Relaxed crystal structures

MoPd7 (I4/mmm), relaxed in r2SCAN:
{"group": "I4/mmm", "cell": {"a": 3.922, "c": 15.501}, "sites": [["Mo", "2a", 0, 0, 0], ["Pd", "2b", 0, 0, 0.5], ["Pd", "4e", 0, 0, 0.2513], ["Pd", "8g", 0, 0.5, 0.1206]]}

MoPd7 (C2/m), relaxed in r2SCAN:
{"group": "C2/m", "cell": {"a": 8.754, "b": 3.899, "c": 7.779, "beta": 116.51}, "sites": [["Mo", "2a", 0, 0, 0], ["Pd", "2c", 0, 0, 0.5], ["Pd", "4i", 0.5018, 0, 0.2427], ["Pd", "4i", 0.2513, 0, 0.8783], ["Pd", "4i", 0.248, 0, 0.369]]}

MoPd7 (I4/mmm), relaxed in revTPSS:
{"group": "I4/mmm", "cell": {"a": 3.893, "c": 15.391}, "sites": [["Mo", "2a", 0, 0, 0], ["Pd", "2b", 0, 0, 0.5], ["Pd", "4e", 0, 0, 0.2511], ["Pd", "8g", 0, 0.5, 0.1213]]}

MoPd7 (Fm-3m), relaxed in r2SCAN:
{"group": "Fm-3m", "cell": {"a": 7.817}, "sites": [["Mo", "4a", 0, 0, 0], ["Pd", "4b", 0.5, 0.5, 0.5], ["Pd", "24d", 0, 0.25, 0.25]]}

MoPd7 (P4/mmm), relaxed in r2SCAN:
{"group": "P4/mmm", "cell": {"a": 5.545, "c": 3.864}, "sites": [["Mo", "1a", 0, 0, 0], ["Pd", "1c", 0.5, 0.5, 0], ["Pd", "2f", 0, 0.5, 0], ["Pd", "4k", 0.2431, 0.2431, 0.5]]}
